Relaxed crystal structures

CuTaW3Se2S6 (P63mc), relaxed in r2SCAN+rVV10:
{"group": "P6_3mc", "cell": {"a": 6.501, "c": 13.293}, "sites": [["Cu", "2b", "1/3", "2/3", 0.454], ["Ta", "2b", "1/3", "2/3", 0.2469], ["W", "6c", 0.8368, 0.1632, 0.2476], ["Se", "2b", "1/3", "2/3", 0.6255], ["Se", "2b", "1/3", "2/3", 0.873], ["S", "6c", 0.1603, 0.8397, 0.3661], ["S", "6c", 0.165, 0.835, 0.13]]}

CsTaW3Se2S6 (P63/mmc), relaxed in r2SCAN+rVV10:
{"group": "P6_3/mmc", "cell": {"a": 6.49, "c": 17.874}, "sites": [["Cs", "2a", 0, 0, 0], ["Ta", "2b", 0, 0, 0.25], ["W", "6h", 0.5022, 0.0044, 0.25], ["Se", "4f", "1/3", "2/3", 0.1562], ["S", "12k", 0.8306, 0.6612, 0.1631]]}

CsTaW8Se6S12 (P63/mmc), relaxed in r2SCAN+rVV10:
{"group": "P6_3/mmc", "cell": {"a": 9.691, "c": 17.756}, "sites": [["Cs", "2a", 0, 0, 0], ["Ta", "2b", 0, 0, 0.25], ["W", "2c", "1/3", "2/3", 0.25], ["W", "2d", "2/3", "1/3", 0.25], ["W", "12j", 0.3335, 0.0032, 0.25], ["S", "12k", 0.1125, 0.225, 0.1625], ["Se", "12k", 0.4459, 0.8918, 0.1551], ["S", "12k", 0.7773, 0.5546, 0.1628]]}

KTaW8Se6S12 (P63/mmc), relaxed in r2SCAN+rVV10:
{"group": "P6_3/mmc", "cell": {"a": 9.694, "c": 15.8}, "sites": [["K", "2a", 0, 0, 0], ["Ta", "2b", 0, 0, 0.25], ["W", "2c", "1/3", "2/3", 0.25], ["W", "2d", "2/3", "1/3", 0.25], ["W", "12j", 0.3341, 0.0035, 0.25], ["S", "12k", 0.1129, 0.2258, 0.152], ["Se", "12k", 0.4459, 0.8918, 0.1432], ["S", "12k", 0.7772, 0.5544, 0.1519]]}

KLiTa2W16Se6S30 (P-3m1), relaxed in r2SCAN+rVV10:
{"group": "P-3m1", "cell": {"a": 9.632, "c": 14.269}, "sites": [["K", "1a", 0, 0, 0], ["Li", "1b", 0, 0, 0.5], ["Ta", "2c", 0, 0, 0.2782], ["W", "2d", "1/3", "2/3", 0.2743], ["W", "2d", "1/3", "2/3", 0.7238], ["W", "12j", 0.3351, 0.0025, 0.2764], ["S", "6i", 0.1125, 0.225, 0.1687], ["Se", "6i", 0.4462, 0.8924, 0.1554], ["S", "6i", 0.7775, 0.555, 0.1675], ["S", "6i", 0.1145, 0.229, 0.3867], ["S", "6i", 0.4443, 0.8886, 0.3829], ["S", "6i", 0.777, 0.554, 0.3855]]}

InTaW8Se6S12 (P63/mmc), relaxed in r2SCAN+rVV10:
{"group": "P6_3/mmc", "cell": {"a": 9.694, "c": 15.257}, "sites": [["In", "2a", 0, 0, 0], ["Ta", "2b", 0, 0, 0.25], ["W", "2c", "1/3", "2/3", 0.25], ["W", "2d", "2/3", "1/3", 0.25], ["W", "12j", 0.3343, 0.0041, 0.25], ["S", "12k", 0.113, 0.226, 0.1484], ["Se", "12k", 0.4459, 0.8918, 0.1394], ["S", "12k", 0.777, 0.554, 0.1481]]}

GaTaW8Se6S12 (P63/mmc), relaxed in r2SCAN+rVV10:
{"group": "P6_3/mmc", "cell": {"a": 9.693, "c": 14.132}, "sites": [["Ga", "2a", 0, 0, 0], ["Ta", "2b", 0, 0, 0.25], ["W", "2c", "1/3", "2/3", 0.25], ["W", "2d", "2/3", "1/3", 0.25], ["W", "12j", 0.3344, 0.0044, 0.25], ["S", "12k", 0.1129, 0.2258, 0.14], ["Se", "12k", 0.4459, 0.8918, 0.1307], ["S", "12k", 0.777, 0.554, 0.14]]}

GaTaW11Se6S18 (P63/mcm), relaxed in r2SCAN+rVV10:
{"group": "P6_3/mcm", "cell": {"a": 11.137, "c": 13.839}, "sites": [["Ga", "2b", 0, 0, 0], ["Ta", "2a", 0, 0, 0.25], ["W", "4c", "1/3", "2/3", 0.25], ["W", "6g", 0.4971, 0, 0.25], ["W", "12j", 0.3366, 0.1671, 0.25], ["S", "12k", 0.1719, 0, 0.1379], ["Se", "12k", 0.6655, 0, 0.1273], ["S", "24l", 0.5013, 0.1675, 0.1375]]}

GaTaW8Se3S15 (P-3m1), relaxed in r2SCAN+rVV10:
{"group": "P-3m1", "cell": {"a": 9.628, "c": 14.166}, "sites": [["Ga", "1a", 0, 0, 0], ["Ga", "1b", 0, 0, 0.5], ["Ta", "2c", 0, 0, 0.2518], ["W", "2d", "1/3", "2/3", 0.248], ["W", "2d", "1/3", "2/3", 0.7496], ["W", "12j", 0.3354, 0.003, 0.25], ["S", "6i", 0.1127, 0.2254, 0.141], ["Se", "6i", 0.4461, 0.8922, 0.1282], ["S", "6i", 0.7772, 0.5544, 0.1403], ["S", "6i", 0.1146, 0.2292, 0.3611], ["S", "6i", 0.4443, 0.8886, 0.3575], ["S", "6i", 0.7771, 0.5542, 0.3607]]}

GaTaW8Se3S15 (P-3m1), relaxed in r2SCAN:
{"group": "P-3m1", "cell": {"a": 9.663, "c": 14.971}, "sites": [["Ga", "1a", 0, 0, 0], ["Ga", "1b", 0, 0, 0.5], ["Ta", "2c", 0, 0, 0.2511], ["W", "2d", "1/3", "2/3", 0.2472], ["W", "2d", "1/3", "2/3", 0.7504], ["W", "12j", 0.3349, 0.0028, 0.2492], ["S", "6i", 0.1121, 0.2242, 0.1461], ["Se", "6i", 0.4462, 0.8924, 0.1343], ["S", "6i", 0.7772, 0.5544, 0.1459], ["S", "6i", 0.1141, 0.2282, 0.3544], ["S", "6i", 0.4443, 0.8886, 0.3503], ["S", "6i", 0.7772, 0.5544, 0.3534]]}

GaTaW8Se3S15 (P-3m1), relaxed in r2SCAN+rVV10:
{"group": "P-3m1", "cell": {"a": 9.632, "c": 13.568}, "sites": [["Ga", "2d", "1/3", "2/3", 0.0054], ["Ta", "2d", "1/3", "2/3", 0.2698], ["W", "2c", 0, 0, 0.2661], ["W", "2d", "1/3", "2/3", 0.7287], ["W", "12j", 0.3345, 0.0012, 0.2695], ["Se", "6i", 0.1127, 0.2254, 0.1415], ["S", "6i", 0.4472, 0.8944, 0.1541], ["S", "6i", 0.7772, 0.5544, 0.1565], ["S", "6i", 0.1105, 0.221, 0.3808], ["S", "6i", 0.4461, 0.8922, 0.385], ["S", "6i", 0.7782, 0.5564, 0.3847]]}

GaTaW8Se3S15 (P3m1), relaxed in r2SCAN+rVV10:
{"group": "P3m1", "cell": {"a": 9.623, "c": 7.275}, "sites": [["Ga", "1a", 0, 0, -0.0037], ["Ta", "1a", 0, 0, 0.5039], ["W", "1b", "1/3", "2/3", 0.4954], ["W", "1c", "2/3", "1/3", 0.501], ["W", "6e", 0.3351, 0.0029, 0.5], ["S", "3d", 0.1123, 0.2246, 0.2878], ["Se", "3d", 0.4463, 0.8926, 0.2625], ["S", "3d", 0.7772, 0.5544, 0.2866], ["S", "3d", 0.1144, 0.2288, 0.7168], ["S", "3d", 0.4442, 0.8884, 0.7086], ["S", "3d", 0.7772, 0.5544, 0.7154]]}
